Relaxed surfaces of Y5BiTe5 (Cm)

Miller indices refer to the conventional cell with roughly a = 7.5 Å, b = 13.1 Å, c = 7.5 Å, beta = 109.5°. A slab's termination, or an adsorbate's site, needn't be the most stable one. Unless it was free, the lattice is the bulk crystal's, which may come from another functional.

A (131) slab (4 Bi, 20 Te and 20 Y atoms), relaxed in r2SCAN+rVV10 with the first 22 atoms held:
44
Lattice="9.6955 0 0 -3.8767 11.6371 0 0 0 24.6222" pbc="T T F"
Te -0.95 2.899 10.716
Y -3.866 11.617 10.738
Te 2.928 0.955 10.84
Y 5.817 1.978 10.768
Y 1.986 3.871 10.776
Bi 4.818 4.99 10.763
Y -1.927 5.795 10.792
Te 1.035 6.793 10.764
Te 6.737 8.689 10.765
Y -0.004 9.669 10.776
Te 2.927 10.628 10.775
Te 0.067 0.005 13.83
Te 5.768 1.901 13.831
Y 8.724 2.881 13.842
Te 1.959 3.84 13.841
Y 4.861 4.828 13.804
Y 0.972 6.826 13.834
Te 3.901 7.748 13.782
Y -2.859 8.719 13.842
Bi -0.027 9.839 13.829
Te -1.917 5.804 13.906
Y 2.923 10.644 13.859
Te 3.871 7.715 7.209
Bi 9.68 0.043 7.52
Te 0.015 9.662 7.539
Te 5.778 1.882 7.594
Te 1.983 3.874 7.592
Te -1.904 5.847 7.588
Y 4.894 4.808 7.84
Y 6.743 8.743 7.836
Y 2.856 0.949 7.876
Y 1.002 6.734 7.861
Y 2.984 10.647 7.858
Y 3.929 7.701 16.724
Y 0.006 9.662 16.747
Y 0.049 0.055 16.767
Y 5.863 1.943 16.754
Y 1.895 3.822 16.77
Te 4.813 4.811 16.992
Te 1.035 6.787 17.014
Te -2.903 8.745 17.014
Bi 8.698 2.951 17.086
Te 2.954 10.627 17.086
Te 2.961 0.939 17.405

A (10-1) slab (4 Bi, 20 Te and 20 Y atoms), relaxed in r2SCAN+rVV10 with the first 22 atoms held:
44
Lattice="8.6693 0 0 0 13.0133 0 0 0 24.6861" pbc="T T F"
Bi 6.492 6.507 10.716
Y 4.331 0 10.824
Te 2.125 2.135 10.877
Te 6.548 2.116 10.881
Y 4.354 4.326 10.886
Y 8.65 4.365 10.883
Te 2.174 6.507 10.903
Y 8.65 8.649 10.883
Y 4.354 8.687 10.886
Te 2.125 10.878 10.877
Te 6.548 10.897 10.881
Bi 8.66 0 13.783
Y 2.149 2.142 13.95
Te 0.047 4.39 13.947
Te 4.293 4.372 13.943
Y 6.499 6.507 13.891
Te 0.047 8.623 13.947
Te 4.293 8.642 13.943
Y 2.149 10.871 13.95
Te 4.343 0 13.97
Y 6.523 2.181 13.952
Y 6.523 10.833 13.952
Te 8.641 0 7.399
Bi 4.356 0 7.493
Te 0.027 4.318 7.694
Te 4.298 4.323 7.703
Te 0.027 8.695 7.694
Te 4.298 8.691 7.703
Y 2.171 2.135 7.958
Y 6.493 2.177 7.956
Y 2.164 6.507 7.96
Y 6.493 10.836 7.956
Y 2.171 10.878 7.958
Y 8.641 0 16.806
Y 4.277 4.344 16.879
Y 0.065 4.375 16.877
Y 0.065 8.639 16.877
Y 4.277 8.669 16.879
Te 2.153 2.152 17.1
Te 6.531 2.229 17.128
Te 6.485 6.507 17.119
Te 6.531 10.784 17.128
Te 2.153 10.861 17.1
Bi 2.192 6.507 17.58

A (110) slab (2 Bi, 10 Te and 10 Y atoms), relaxed in r2SCAN+rVV10 with the first 8 atoms held:
22
Lattice="7.5127 0 0 1.2528 7.4037 0 0 0 26.7267" pbc="T T F"
Y 4.986 4.202 11.269
Te 2.489 5.891 11.829
Y 6.238 0.203 12.342
Te 3.694 1.921 12.857
Te 6.301 5.24 13.87
Y 3.756 6.967 14.427
Bi 7.579 1.367 14.832
Y 5.033 2.923 15.441
Te 2.339 7.308 7.582
Bi 3.818 3.23 8.45
Y 6.216 1.414 8.531
Y 1.455 4.978 9.266
Te 6.226 6.455 9.674
Y 2.517 0.893 10.154
Te 7.602 2.629 10.882
Te 2.411 4.519 15.826
Y 7.54 6.343 16.518
Te 3.812 0.718 17.1
Y 1.076 2.161 17.452
Te 6.223 4 18.158
Y 3.781 5.757 18.153
Te 1.427 7.239 19.165

A (021) slab (3 Bi, 15 Te and 15 Y atoms), relaxed in r2SCAN+rVV10 with the first 11 atoms held:
33
Lattice="7.5113 0 0 -1.2496 9.6146 0 0 0 28.8889" pbc="T T F"
Te 3.794 6.31 12.44
Y 2.533 9.126 12.853
Te 2.537 2.305 13.247
Y 1.255 5.065 13.62
Te 0.039 7.849 14.115
Y -0.038 0.975 14.47
Te 6.243 3.769 14.802
Y 5.01 6.569 15.256
Bi 3.628 9.245 15.706
Y 3.782 2.463 16.064
Te 2.487 5.282 16.449
Te -0.185 2.1 7.595
Te 4.954 7.525 8.341
Y 6.029 4.664 8.361
Y 5.078 0.704 9.015
Te 3.506 3.408 8.953
Y 2.558 6.228 9.816
Te 1.234 8.977 9.916
Y 1.193 2.138 10.407
Bi -0.106 4.882 10.926
Y 6.282 7.722 11.249
Te 6.225 0.914 11.706
Te 1.3 1.083 17.199
Y 0.027 3.886 17.686
Te 6.268 6.678 18.012
Y 5.061 9.5 18.454
Te 5.029 2.644 18.983
Y 3.629 5.35 19.127
Y 2.414 1.325 19.93
Te 2.77 8.214 19.937
Y 0.267 6.927 20.516
Bi 1.235 4.064 20.672
Te -1.086 9.464 21.268

A (11-1) slab (2 Bi, 10 Te and 10 Y atoms), relaxed in r2SCAN+rVV10 with the first 8 atoms held:
22
Lattice="7.5127 0 0 -2.5022 8.3004 0 0 0 25.4421" pbc="T T F"
Te 2.53 0.812 11.393
Te 1.29 4.873 11.382
Y 2.524 7.549 12.244
Te 6.196 1.917 13.198
Te 4.988 5.988 13.202
Y 1.228 0.393 14.145
Y 0.023 4.516 14.159
Bi 2.569 3.03 14.921
Te 1.357 2.674 7.632
Te 0.105 6.826 7.632
Y 3.674 1.115 8.674
Y 2.426 5.257 8.679
Te 5.055 3.79 9.349
Bi 3.818 7.941 9.317
Y -0.026 2.266 10.315
Y -1.246 6.411 10.322
Te 1.198 7.181 15.152
Y 3.74 5.689 15.828
Y 5.094 1.528 15.858
Te 6.079 4.223 17.076
Te 4.925 8.196 17.067
Y 0.892 2.594 17.377

A (12-1) slab (5 Bi, 25 Te and 25 Y atoms), relaxed in r2SCAN+rVV10 with the first 22 atoms held:
55
Lattice="8.6693 0 0 0.004 17.8828 0 0 0 28.0172" pbc="T T F"
Y 6.486 4.765 12.132
Te 0.051 13.723 12.113
Te 4.297 13.707 12.123
Y 2.19 4.739 12.161
Bi 2.163 17.254 12.773
Y 4.335 8.386 12.852
Te 6.515 17.382 12.909
Y 6.527 12.119 13.633
Te 4.383 3.127 13.673
Te 8.63 3.138 13.657
Y 2.153 12.089 13.657
Te 6.552 6.885 14.344
Te 2.129 6.869 14.354
Y 0.026 15.783 14.393
Y 4.321 15.809 14.364
Bi 8.664 10.416 15.005
Y 2.167 1.548 15.083
Te 4.347 10.544 15.141
Y 4.358 5.281 15.864
Y 8.654 5.251 15.888
Te 2.219 14.171 15.904
Te 6.465 14.183 15.888
Te 0.025 9.443 7.732
Te 4.354 9.443 7.732
Bi 6.537 13.388 8.345
Y 6.526 7.991 9.248
Y 2.18 8.041 9.287
Y 4.628 11.54 9.845
Y 8.466 11.567 9.835
Te 6.498 2.514 9.948
Te 2.181 2.607 9.919
Bi 4.338 6.194 10.484
Te 0.012 6.256 10.575
Y 6.511 15.046 10.819
Te 2.215 10.168 11.343
Y 0.058 1.237 11.455
Y 4.285 1.209 11.467
Te 6.614 9.928 11.53
Te 8.497 0.141 16.359
Y 2.179 8.892 16.433
Y 6.5 8.834 16.49
Te 4.331 17.762 16.603
Y 8.667 12.82 17.135
Bi 6.475 3.527 17.327
Te 2.174 3.705 17.447
Y 1.841 16.403 17.987
Y 6.744 16.353 18.058
Te 0.108 7.544 18.196
Te 4.249 7.543 18.189
Y 4.292 1.821 18.764
Y 0.003 1.855 18.75
Y 6.525 5.999 19.012
Te 8.661 14.533 19.556
Te 2.136 0.445 20.309
Te 6.479 0.479 20.31

A (13-2) slab (4 Bi, 20 Te and 20 Y atoms), relaxed in r2SCAN+rVV10 with the first 19 atoms held:
44
Lattice="9.6955 0 0 -2.9144 12.6801 0 0 0 27.9929" pbc="T T F"
Te 5.811 5.846 11.833
Bi 4.889 9.91 11.772
Te 6.853 1.582 11.901
Y -0.967 6.443 12.611
Y -1.974 10.69 12.576
Te 2.859 2.886 13.278
Te 1.935 7.151 13.302
Te 0.961 11.315 13.322
Y 5.821 3.594 13.982
Y 4.866 7.812 13.997
Y 3.89 11.987 13.954
Te -0.002 0.063 14.647
Bi -0.924 4.126 14.586
Te -1.874 8.478 14.715
Y 2.916 0.66 15.425
Y 1.908 4.906 15.39
Te 5.818 1.368 16.116
Te 4.844 5.532 16.136
Te 3.827 9.783 16.092
Te 7.961 1.844 7.696
Y 0.966 2.475 8.77
Bi 3.906 3.22 8.865
Te 2.04 11.541 9.013
Y 6.783 3.667 9.811
Y 4.795 12.322 9.836
Te -0.003 4.754 10.287
Te 1.033 0.058 10.362
Te -0.925 8.675 10.55
Y 3.91 0.868 11.057
Y 1.859 9.521 11.21
Y 2.93 4.969 11.252
Y 8.798 1.856 16.722
Y 7.753 6.336 16.673
Y 6.728 10.532 16.875
Bi 0.099 10.911 17.209
Te 1.965 2.751 17.579
Te 0.963 6.63 17.693
Y 3.857 7.706 18.129
Y 2.934 11.666 18.106
Y 1.698 0.3 19.034
Te 6.761 8.132 19.02
Te 5.631 12.535 19.104
Y 0.02 8.856 19.277
Te 2.719 9.517 20.341

A (31-1) slab (5 Bi, 25 Te and 25 Y atoms), relaxed in r2SCAN+rVV10 with the first 22 atoms held:
55
Lattice="9.6955 0 0 3.8883 14.5124 0 0 0 29.2755" pbc="T T F"
Y 2.87 3.111 12.585
Te 8.672 6.742 12.567
Y 4.866 10.378 12.602
Te 10.662 13.945 12.624
Y 9.691 0.04 13.394
Te 5.806 3.681 13.374
Y 11.634 7.252 13.426
Te 7.821 10.911 13.424
Bi 4.889 7.707 14.09
Te 2.897 0.537 14.249
Y 8.735 4.13 14.18
Y 7.721 8.295 15.043
Te 3.827 11.926 15.026
Y 5.828 1.049 15.06
Te 1.928 4.616 15.083
Te 10.657 8.864 15.833
Te 8.784 1.582 15.883
Y 4.846 5.224 15.853
Y 6.79 12.435 15.884
Bi 9.74 12.89 16.549
Y 3.89 9.313 16.639
Te 7.748 5.72 16.708
Te 3.066 10.856 7.689
Te 9.796 7.625 8.493
Y 5.795 11.249 8.843
Bi 8.723 11.958 9.063
Y 2.814 8.445 9.522
Te 3.987 1.626 10.101
Y 11.561 12.218 10.124
Te 5.807 8.63 10.173
Y 9.999 5.363 10.374
Y 8.715 9.352 10.833
Te 4.78 13.059 10.909
Te 3.136 5.74 10.96
Y 6.678 2.021 11.202
Bi 9.683 2.526 11.439
Y 7.764 13.514 11.662
Te 11.551 9.923 11.981
Y 10.696 6.182 17.364
Te 4.796 2.582 17.481
Te 6.833 9.715 17.539
Y 12.56 13.468 17.54
Te 5.814 14.26 18.12
Y 7.78 3.05 18.191
Y 9.709 10.574 18.332
Te 3.86 6.758 18.413
Te 2.943 10.861 19.249
Y 8.749 14.481 19.234
Y 5.849 11.594 19.509
Y 3.436 4.058 19.648
Bi 10.151 4.268 19.719
Te 7.743 0.582 20.075
Y 0.922 1.381 20.371
Te 8.491 11.857 20.82
Te 3.663 1.734 21.525

A (010) slab (4 Bi, 20 Te and 20 Y atoms), relaxed in r2SCAN+rVV10:
44
Lattice="8.6693 0 0 0.004 12.2658 0 0 0 28.3133" pbc="T T F"
Bi 4.309 2.976 7.457
Te 4.337 9.316 7.593
Y 4.327 0.028 8.024
Te 2.166 6.146 9.749
Te 6.52 6.134 9.709
Y 2.419 3.101 9.822
Y 6.208 3.103 9.839
Te 2.009 12.234 9.795
Te 6.657 12.251 9.805
Y 6.259 9.148 9.904
Y 2.455 9.152 9.971
Te 8.655 3.045 11.815
Y 4.36 6.124 11.944
Te 8.659 9.188 11.875
Y 8.651 6.114 11.951
Y 4.324 12.234 11.967
Y 0.022 12.246 12.116
Te 4.261 3.05 12.166
Te 4.448 9.185 12.227
Bi 2.201 0.177 14.157
Y 6.572 3.102 14.157
Te 2.156 6.093 14.157
Bi 6.525 6.257 14.157
Y 2.112 9.238 14.157
Te 6.476 12.227 14.157
Te 4.261 3.05 16.147
Te 4.448 9.185 16.086
Y 0.022 12.246 16.197
Y 4.324 12.234 16.347
Y 4.36 6.124 16.369
Y 8.651 6.114 16.363
Te 8.659 9.188 16.438
Te 8.655 3.045 16.498
Y 2.455 9.152 18.342
Y 6.259 9.148 18.409
Y 2.419 3.101 18.491
Y 6.208 3.103 18.475
Te 2.009 12.234 18.519
Te 6.657 12.251 18.508
Te 2.166 6.146 18.564
Te 6.52 6.134 18.604
Y 4.327 0.028 20.289
Te 4.337 9.316 20.72
Bi 4.309 2.976 20.856
